Relaxed crystal structures

Bi4Ti3O12 (Cc), relaxed in r2SCAN:
{"group": "Cc", "cell": {"a": 33.182, "b": 5.397, "c": 5.457, "beta": 90.08}, "sites": [["Bi", "4a", 0, 0.2411, 0], ["Bi", "4a", 0.0768, 0.2506, 0.4926], ["Bi", "4a", 0.2231, 0.2552, 0.474], ["Bi", "4a", 0.3564, 0.2501, 0.4682], ["Ti", "4a", 0.161, 0.2487, 0.9239], ["Ti", "4a", 0.2917, 0.2468, 0.9266], ["Ti", "4a", 0.4182, 0.2478, 0.921], ["O", "4a", 0.0394, 0.4969, 0.2196], ["O", "4a", 0.0395, 0.0021, 0.7149], ["O", "4a", 0.1088, 0.2155, 0.9177], ["O", "4a", 0.1687, 0.4665, 0.6263], ["O", "4a", 0.1787, 0.0148, 0.1738], ["O", "4a", 0.234, 0.3142, 0.879], ["O", "4a", 0.2844, 0.0405, 0.6053], ["O", "4a", 0.3014, 0.4702, 0.1718], ["O", "4a", 0.3503, 0.1766, 0.8757], ["O", "4a", 0.4014, 0.4706, 0.1771], ["O", "4a", 0.4148, 0.0499, 0.6033], ["O", "4a", 0.471, 0.301, 0.9094]]}

Ti4Ta2O13 (C2/m), relaxed in r2SCAN:
{"group": "C2/m", "cell": {"a": 12.654, "b": 3.792, "c": 10.223, "beta": 100.89}, "sites": [["Ta", "4i", 0.3546, 0, 0.0065], ["Ti", "4i", 0.4131, 0, 0.3781], ["Ti", "4i", 0.7124, 0, 0.3683], ["O", "4i", 0.1848, 0, 0.0022], ["O", "4i", 0.8736, 0, 0.3797], ["O", "4i", 0.2473, 0, 0.4078], ["O", "2b", 0.5, 0, 0], ["O", "4i", 0.385, 0, 0.1929], ["O", "4i", 0.6747, 0, 0.1938], ["O", "4i", 0.5643, 0, 0.4152]]}

GaTi2Nb3O13 (P2/m), relaxed in r2SCAN:
{"group": "P2/m", "cell": {"a": 12.71, "b": 3.788, "c": 10.331, "beta": 101.09}, "sites": [["Nb", "2m", 0.351, 0, -0.0244], ["Nb", "2n", 0.8542, 0.5, 0.0049], ["Nb", "2m", 0.4131, 0, 0.362], ["Ti", "2n", 0.9079, 0.5, 0.3744], ["Ga", "2m", 0.7168, 0, 0.3866], ["Ti", "2n", 0.1995, 0.5, 0.3688], ["O", "2m", 0.1868, 0, 0.0033], ["O", "2n", 0.684, 0.5, 0.0039], ["O", "2m", 0.8776, 0, 0.3801], ["O", "2n", 0.3735, 0.5, 0.3795], ["O", "2m", 0.2461, 0, 0.4038], ["O", "2n", 0.7522, 0.5, 0.4153], ["O", "1d", 0.5, 0, 0], ["O", "1b", 0, 0.5, 0], ["O", "2m", 0.388, 0, 0.186], ["O", "2n", 0.883, 0.5, 0.1893], ["O", "2m", 0.6747, 0, 0.2013], ["O", "2n", 0.1732, 0.5, 0.195], ["O", "2m", 0.5644, 0, 0.414], ["O", "2n", 0.062, 0.5, 0.4126]]}

Ti5WO13 (P2/m), relaxed in r2SCAN:
{"group": "P2/m", "cell": {"a": 12.408, "b": 3.768, "c": 10.163, "beta": 100.67}, "sites": [["W", "2m", 0.3498, 0, 0.0049], ["Ti", "2n", 0.859, 0.5, 0.0072], ["Ti", "2m", 0.4113, 0, 0.3806], ["Ti", "2n", 0.9124, 0.5, 0.37], ["Ti", "2m", 0.7138, 0, 0.368], ["Ti", "2n", 0.208, 0.5, 0.3618], ["O", "2m", 0.1918, 0, -0.0006], ["O", "2n", 0.6715, 0.5, 0.0031], ["O", "2m", 0.8734, 0, 0.3797], ["O", "2n", 0.3773, 0.5, 0.3744], ["O", "2m", 0.2481, 0, 0.4072], ["O", "2n", 0.7442, 0.5, 0.4048], ["O", "1d", 0.5, 0, 0], ["O", "1b", 0, 0.5, 0], ["O", "2m", 0.3847, 0, 0.1857], ["O", "2n", 0.8806, 0.5, 0.1904], ["O", "2m", 0.6709, 0, 0.1893], ["O", "2n", 0.1786, 0.5, 0.1896], ["O", "2m", 0.565, 0, 0.4171], ["O", "2n", 0.0654, 0.5, 0.413]]}

ZnTi5Nb6O26 (P2/m), relaxed in r2SCAN:
{"group": "P2/m", "cell": {"a": 12.748, "b": 7.593, "c": 10.373, "beta": 100.9}, "sites": [["Nb", "2m", 0.3517, 0, -0.017], ["Nb", "2n", 0.3567, 0.5, 0.0169], ["Nb", "4o", 0.8553, 0.2497, 0.0087], ["Nb", "2m", 0.4106, 0, 0.3663], ["Ti", "2n", 0.4092, 0.5, 0.3816], ["Ti", "4o", 0.9134, 0.2428, 0.3772], ["Zn", "2m", 0.7087, 0, 0.3787], ["Nb", "2n", 0.7147, 0.5, 0.3666], ["Ti", "4o", 0.2041, 0.2496, 0.3652], ["O", "2m", 0.1848, 0, 0.0057], ["O", "2n", 0.1861, 0.5, 0.004], ["O", "4o", 0.6844, 0.2522, -0.0022], ["O", "2m", 0.8919, 0, 0.3809], ["O", "2n", 0.8754, 0.5, 0.3733], ["O", "4o", 0.3712, 0.2537, 0.3811], ["O", "2m", 0.2437, 0, 0.3988], ["O", "2n", 0.2473, 0.5, 0.4066], ["O", "4o", 0.7545, 0.2557, 0.411], ["O", "1d", 0.5, 0, 0], ["O", "1e", 0.5, 0.5, 0], ["O", "2i", 0, 0.2514, 0], ["O", "2m", 0.3869, 0, 0.1903], ["O", "2n", 0.3898, 0.5, 0.1973], ["O", "4o", 0.8835, 0.2491, 0.1901], ["O", "2m", 0.679, 0, 0.1903], ["O", "2n", 0.6723, 0.5, 0.1903], ["O", "4o", 0.1716, 0.2539, 0.1948], ["O", "2m", 0.5593, 0, 0.4139], ["O", "2n", 0.5638, 0.5, 0.4165], ["O", "4o", 0.064, 0.255, 0.4161]]}

CdTi5Nb6O26 (P2/m), relaxed in r2SCAN:
{"group": "P2/m", "cell": {"a": 12.805, "b": 7.628, "c": 10.491, "beta": 100.8}, "sites": [["Nb", "2m", 0.3535, 0, -0.0021], ["Nb", "2n", 0.3574, 0.5, 0.0214], ["Nb", "4o", 0.8556, 0.2497, 0.0097], ["Nb", "2m", 0.4065, 0, 0.3709], ["Ti", "2n", 0.4076, 0.5, 0.3837], ["Ti", "4o", 0.9162, 0.2456, 0.3755], ["Cd", "2m", 0.71, 0, 0.3715], ["Nb", "2n", 0.7148, 0.5, 0.3636], ["Ti", "4o", 0.2022, 0.2525, 0.362], ["O", "2m", 0.1829, 0, 0.0129], ["O", "2n", 0.1864, 0.5, 0.0012], ["O", "4o", 0.6844, 0.2533, -0.0102], ["O", "2m", 0.8985, 0, 0.3815], ["O", "2n", 0.8791, 0.5, 0.3662], ["O", "4o", 0.3692, 0.2538, 0.3831], ["O", "2m", 0.2402, 0, 0.3927], ["O", "2n", 0.2474, 0.5, 0.4034], ["O", "4o", 0.7604, 0.2669, 0.4142], ["O", "1d", 0.5, 0, 0], ["O", "1e", 0.5, 0.5, 0], ["O", "2i", 0, 0.2588, 0], ["O", "2m", 0.3884, 0, 0.1967], ["O", "2n", 0.3915, 0.5, 0.1996], ["O", "4o", 0.8824, 0.2432, 0.1883], ["O", "2m", 0.6835, 0, 0.1714], ["O", "2n", 0.6735, 0.5, 0.1891], ["O", "4o", 0.1697, 0.2589, 0.1947], ["O", "2m", 0.5535, 0, 0.4147], ["O", "2n", 0.5645, 0.5, 0.4175], ["O", "4o", 0.0639, 0.2586, 0.4163]]}

Ti4TaNbO13 (P2/m), relaxed in r2SCAN:
{"group": "P2/m", "cell": {"a": 12.484, "b": 3.798, "c": 10.365, "beta": 100.92}, "sites": [["Ta", "2m", 0.3463, 0, -0.0161], ["Ti", "2n", 0.8582, 0.5, 0.0035], ["Nb", "2m", 0.4115, 0, 0.3623], ["Ti", "2n", 0.9112, 0.5, 0.3634], ["Ti", "2m", 0.7204, 0, 0.3777], ["Ti", "2n", 0.1995, 0.5, 0.3609], ["O", "2m", 0.1844, 0, -0.0006], ["O", "2n", 0.6819, 0.5, 0.0053], ["O", "2m", 0.8748, 0, 0.3823], ["O", "2n", 0.3762, 0.5, 0.3796], ["O", "2m", 0.247, 0, 0.4034], ["O", "2n", 0.7477, 0.5, 0.4107], ["O", "1d", 0.5, 0, 0], ["O", "1b", 0, 0.5, 0], ["O", "2m", 0.3872, 0, 0.1863], ["O", "2n", 0.8833, 0.5, 0.192], ["O", "2m", 0.6737, 0, 0.2034], ["O", "2n", 0.176, 0.5, 0.1928], ["O", "2m", 0.5658, 0, 0.4161], ["O", "2n", 0.0635, 0.5, 0.411]]}

Ti4Ta2O13 (P2/m), relaxed in r2SCAN:
{"group": "P2/m", "cell": {"a": 12.486, "b": 3.802, "c": 10.356, "beta": 100.9}, "sites": [["Ta", "2m", 0.3468, 0, -0.0119], ["Ti", "2n", 0.8583, 0.5, 0.0038], ["Ta", "2m", 0.4101, 0, 0.365], ["Ti", "2n", 0.9105, 0.5, 0.3636], ["Ti", "2m", 0.7193, 0, 0.3744], ["Ti", "2n", 0.1989, 0.5, 0.3613], ["O", "2m", 0.1839, 0, -0.0001], ["O", "2n", 0.6826, 0.5, 0.0057], ["O", "2m", 0.8744, 0, 0.3821], ["O", "2n", 0.3774, 0.5, 0.3801], ["O", "2m", 0.248, 0, 0.4024], ["O", "2n", 0.7474, 0.5, 0.4103], ["O", "1d", 0.5, 0, 0], ["O", "1b", 0, 0.5, 0], ["O", "2m", 0.387, 0, 0.1868], ["O", "2n", 0.8833, 0.5, 0.1921], ["O", "2m", 0.6734, 0, 0.2018], ["O", "2n", 0.1758, 0.5, 0.1934], ["O", "2m", 0.5658, 0, 0.4175], ["O", "2n", 0.0633, 0.5, 0.4112]]}

Ti3SnNb2O13 (P2/m), relaxed in r2SCAN+U:
{"group": "P2/m", "cell": {"a": 12.578, "b": 3.821, "c": 10.554, "beta": 100.55}, "sites": [["Nb", "2m", 0.3466, 0, -0.0187], ["Ti", "2n", 0.8583, 0.5, 0.0056], ["Nb", "2m", 0.4102, 0, 0.3584], ["Ti", "2n", 0.9155, 0.5, 0.3588], ["Sn", "2m", 0.718, 0, 0.3827], ["Ti", "2n", 0.1982, 0.5, 0.3553], ["O", "2m", 0.1844, 0, 0.0001], ["O", "2n", 0.6824, 0.5, 0.0003], ["O", "2m", 0.882, 0, 0.3804], ["O", "2n", 0.3748, 0.5, 0.3787], ["O", "2m", 0.2472, 0, 0.4014], ["O", "2n", 0.7547, 0.5, 0.4164], ["O", "1d", 0.5, 0, 0], ["O", "1b", 0, 0.5, 0], ["O", "2m", 0.39, 0, 0.1889], ["O", "2n", 0.8828, 0.5, 0.1898], ["O", "2m", 0.6707, 0, 0.1948], ["O", "2n", 0.1752, 0.5, 0.1916], ["O", "2m", 0.5634, 0, 0.4168], ["O", "2n", 0.0643, 0.5, 0.407]]}

Ti4NbSbO13 (P2/m), relaxed in r2SCAN+U:
{"group": "P2/m", "cell": {"a": 12.549, "b": 3.812, "c": 10.344, "beta": 100.92}, "sites": [["Nb", "2m", 0.3494, 0, 0.0031], ["Ti", "2n", 0.8585, 0.5, 0.0048], ["Sb", "2m", 0.4068, 0, 0.3762], ["Ti", "2n", 0.9099, 0.5, 0.364], ["Ti", "2m", 0.7194, 0, 0.3637], ["Ti", "2n", 0.197, 0.5, 0.3618], ["O", "2m", 0.1834, 0, 0.0014], ["O", "2n", 0.6839, 0.5, 0.0032], ["O", "2m", 0.8743, 0, 0.3803], ["O", "2n", 0.3757, 0.5, 0.3826], ["O", "2m", 0.2491, 0, 0.401], ["O", "2n", 0.7482, 0.5, 0.4064], ["O", "1d", 0.5, 0, 0], ["O", "1b", 0, 0.5, 0], ["O", "2m", 0.3895, 0, 0.1919], ["O", "2n", 0.8843, 0.5, 0.1925], ["O", "2m", 0.6726, 0, 0.1953], ["O", "2n", 0.1742, 0.5, 0.1946], ["O", "2m", 0.5672, 0, 0.4222], ["O", "2n", 0.0634, 0.5, 0.4132]]}

Ti7SnNb4O26 (P2/m), relaxed in r2SCAN:
{"group": "P2/m", "cell": {"a": 12.725, "b": 7.593, "c": 10.308, "beta": 100.88}, "sites": [["Nb", "2m", 0.3545, 0, 0.0034], ["Nb", "2n", 0.3554, 0.5, 0.0094], ["Nb", "4o", 0.8557, 0.2501, 0.0101], ["Sn", "2m", 0.4068, 0, 0.3785], ["Ti", "2n", 0.4139, 0.5, 0.3796], ["Ti", "4o", 0.9115, 0.2509, 0.3788], ["Ti", "2m", 0.7155, 0, 0.3681], ["Ti", "2n", 0.7125, 0.5, 0.3667], ["Ti", "4o", 0.2048, 0.2553, 0.3644], ["O", "2m", 0.1833, 0, 0.0005], ["O", "2n", 0.1845, 0.5, 0.0004], ["O", "4o", 0.686, 0.2505, 0.0061], ["O", "2m", 0.8754, 0, 0.3793], ["O", "2n", 0.8745, 0.5, 0.3773], ["O", "4o", 0.3685, 0.2607, 0.3773], ["O", "2m", 0.2422, 0, 0.4029], ["O", "2n", 0.2411, 0.5, 0.4068], ["O", "4o", 0.7507, 0.2504, 0.4076], ["O", "1d", 0.5, 0, 0], ["O", "1e", 0.5, 0.5, 0], ["O", "2i", 0, 0.2518, 0], ["O", "2m", 0.3824, 0, 0.1837], ["O", "2n", 0.3858, 0.5, 0.1904], ["O", "4o", 0.8871, 0.2495, 0.1934], ["O", "2m", 0.675, 0, 0.1969], ["O", "2n", 0.674, 0.5, 0.1965], ["O", "4o", 0.1718, 0.2525, 0.1923], ["O", "2m", 0.5709, 0, 0.4167], ["O", "2n", 0.564, 0.5, 0.416], ["O", "4o", 0.0628, 0.2512, 0.4159]]}

Ti8Nb3SbO26 (P2/m), relaxed in r2SCAN+U:
{"group": "P2/m", "cell": {"a": 12.447, "b": 7.591, "c": 10.497, "beta": 100.92}, "sites": [["Nb", "2m", 0.3501, 0, 0.0131], ["Ti", "2n", 0.3524, 0.5, -0.011], ["Ti", "4o", 0.8565, 0.2558, 0.006], ["Sb", "2m", 0.4034, 0, 0.3767], ["Nb", "2n", 0.4124, 0.5, 0.3584], ["Ti", "4o", 0.9136, 0.2561, 0.3622], ["Nb", "2m", 0.7182, 0, 0.3616], ["Ti", "2n", 0.7131, 0.5, 0.364], ["Ti", "4o", 0.1984, 0.257, 0.3572], ["O", "2m", 0.184, 0, 0.0008], ["O", "2n", 0.1842, 0.5, -0.0016], ["O", "4o", 0.6815, 0.2509, 0.0031], ["O", "2m", 0.8764, 0, 0.3807], ["O", "2n", 0.8742, 0.5, 0.3815], ["O", "4o", 0.377, 0.2505, 0.3836], ["O", "2m", 0.2468, 0, 0.4023], ["O", "2n", 0.2476, 0.5, 0.3988], ["O", "4o", 0.745, 0.25, 0.4053], ["O", "1d", 0.5, 0, 0], ["O", "1e", 0.5, 0.5, 0], ["O", "2i", 0, 0.2577, 0], ["O", "2m", 0.3937, 0, 0.1966], ["O", "2n", 0.3886, 0.5, 0.188], ["O", "4o", 0.886, 0.2492, 0.1943], ["O", "2m", 0.6706, 0, 0.1928], ["O", "2n", 0.674, 0.5, 0.1987], ["O", "4o", 0.1748, 0.2508, 0.1931], ["O", "2m", 0.5662, 0, 0.4228], ["O", "2n", 0.5663, 0.5, 0.4148], ["O", "4o", 0.0652, 0.2522, 0.414]]}

Ti8Nb3SbO26 (P2/m), relaxed in r2SCAN:
{"group": "P2/m", "cell": {"a": 12.435, "b": 7.577, "c": 10.494, "beta": 100.92}, "sites": [["Nb", "2m", 0.3501, 0, 0.0131], ["Ti", "2n", 0.3525, 0.5, -0.011], ["Ti", "4o", 0.8565, 0.2558, 0.0057], ["Sb", "2m", 0.4033, 0, 0.3767], ["Nb", "2n", 0.4125, 0.5, 0.3581], ["Ti", "4o", 0.9136, 0.2563, 0.3616], ["Nb", "2m", 0.7183, 0, 0.3616], ["Ti", "2n", 0.7131, 0.5, 0.3639], ["Ti", "4o", 0.1981, 0.2571, 0.3571], ["O", "2m", 0.1837, 0, 0.0007], ["O", "2n", 0.1833, 0.5, -0.0012], ["O", "4o", 0.6814, 0.2515, 0.0031], ["O", "2m", 0.8767, 0, 0.3805], ["O", "2n", 0.8746, 0.5, 0.3816], ["O", "4o", 0.377, 0.2506, 0.3837], ["O", "2m", 0.2466, 0, 0.4024], ["O", "2n", 0.2472, 0.5, 0.398], ["O", "4o", 0.745, 0.2504, 0.4051], ["O", "1d", 0.5, 0, 0], ["O", "1e", 0.5, 0.5, 0], ["O", "2i", 0, 0.2569, 0], ["O", "2m", 0.3934, 0, 0.1965], ["O", "2n", 0.3887, 0.5, 0.1876], ["O", "4o", 0.8861, 0.2495, 0.194], ["O", "2m", 0.6707, 0, 0.1926], ["O", "2n", 0.6742, 0.5, 0.1986], ["O", "4o", 0.1746, 0.2504, 0.1932], ["O", "2m", 0.5662, 0, 0.4227], ["O", "2n", 0.5666, 0.5, 0.4146], ["O", "4o", 0.065, 0.252, 0.4132]]}

Ti8Nb3SbO26 (P2/m), relaxed in r2SCAN:
{"group": "P2/m", "cell": {"a": 12.507, "b": 7.601, "c": 10.363, "beta": 100.97}, "sites": [["Nb", "2m", 0.3497, 0, 0.0043], ["Nb", "2n", 0.3461, 0.5, -0.0176], ["Ti", "4o", 0.8583, 0.25, 0.0038], ["Sb", "2m", 0.405, 0, 0.377], ["Nb", "2n", 0.4134, 0.5, 0.3614], ["Ti", "4o", 0.9105, 0.2498, 0.3631], ["Ti", "2m", 0.7193, 0, 0.3638], ["Ti", "2n", 0.7211, 0.5, 0.3779], ["Ti", "4o", 0.198, 0.2536, 0.3612], ["O", "2m", 0.1828, 0, 0.0017], ["O", "2n", 0.1842, 0.5, -0.0005], ["O", "4o", 0.6831, 0.2506, 0.0045], ["O", "2m", 0.8746, 0, 0.3792], ["O", "2n", 0.8749, 0.5, 0.383], ["O", "4o", 0.3769, 0.2515, 0.3818], ["O", "2m", 0.2473, 0, 0.3997], ["O", "2n", 0.2475, 0.5, 0.4041], ["O", "4o", 0.7479, 0.2494, 0.4084], ["O", "1d", 0.5, 0, 0], ["O", "1e", 0.5, 0.5, 0], ["O", "2i", 0, 0.2506, 0], ["O", "2m", 0.3884, 0, 0.1917], ["O", "2n", 0.3889, 0.5, 0.1866], ["O", "4o", 0.8838, 0.2516, 0.192], ["O", "2m", 0.6734, 0, 0.1957], ["O", "2n", 0.6732, 0.5, 0.2036], ["O", "4o", 0.1753, 0.2538, 0.1937], ["O", "2m", 0.5669, 0, 0.4216], ["O", "2n", 0.566, 0.5, 0.4152], ["O", "4o", 0.0633, 0.2491, 0.4116]]}

Ti8Nb3SbO26 (P1), relaxed in r2SCAN:
{"group": "P1", "cell": {"a": 16.324, "b": 4.709, "c": 5.478, "alpha": 90.05, "beta": 92.1, "gamma": 81.7}, "sites": [["Ti", "1a", 0.5774, 0.9613, 0.655], ["Ti", "1a", 0.5846, 0.4822, 0.1541], ["Ti", "1a", 0.429, 0.0653, 0.3281], ["Ti", "1a", 0.4259, 0.5431, 0.8377], ["Ti", "1a", 0.7308, 0.9046, 0.9463], ["Ti", "1a", 0.7341, 0.3784, 0.4648], ["Ti", "1a", 0.276, 0.1112, 0.0168], ["Ti", "1a", 0.2792, 0.6355, 0.5081], ["Sb", "1a", 0.8907, 0.8128, 0.2838], ["Nb", "1a", 0.9027, 0.3024, 0.7881], ["Nb", "1a", 0.115, 0.2161, 0.6873], ["Nb", "1a", 0.1087, 0.6945, 0.1902], ["O", "1a", 0.5373, 0.6861, 0.8568], ["O", "1a", 0.5369, 0.8083, 0.3568], ["O", "1a", 0.4748, 0.3383, 0.1326], ["O", "1a", 0.4751, 0.2161, 0.6329], ["O", "1a", 0.6275, 0.266, 0.4437], ["O", "1a", 0.6273, 0.1385, 0.9449], ["O", "1a", 0.3847, 0.7595, 0.5455], ["O", "1a", 0.3851, 0.8848, 0.0453], ["O", "1a", 0.6898, 0.6049, 0.167], ["O", "1a", 0.6899, 0.7336, 0.6685], ["O", "1a", 0.3227, 0.4167, 0.8232], ["O", "1a", 0.3226, 0.2921, 0.323], ["O", "1a", 0.778, 0.1937, 0.76], ["O", "1a", 0.7784, 0.0542, 0.264], ["O", "1a", 0.2341, 0.8308, 0.2266], ["O", "1a", 0.234, 0.9683, 0.7274], ["O", "1a", 0.8448, 0.5244, 0.4758], ["O", "1a", 0.8451, 0.6593, 0.975], ["O", "1a", 0.1686, 0.5012, 0.5196], ["O", "1a", 0.1689, 0.361, 0.0232], ["O", "1a", 0.9248, 0.1167, 0.083], ["O", "1a", 0.9258, 0.9854, 0.5819], ["O", "1a", 0.0898, 0.9098, 0.9138], ["O", "1a", 0.0893, 0.0295, 0.4112], ["O", "1a", 0.0085, 0.4228, 0.7502], ["O", "1a", 0.0032, 0.6026, 0.2483]]}
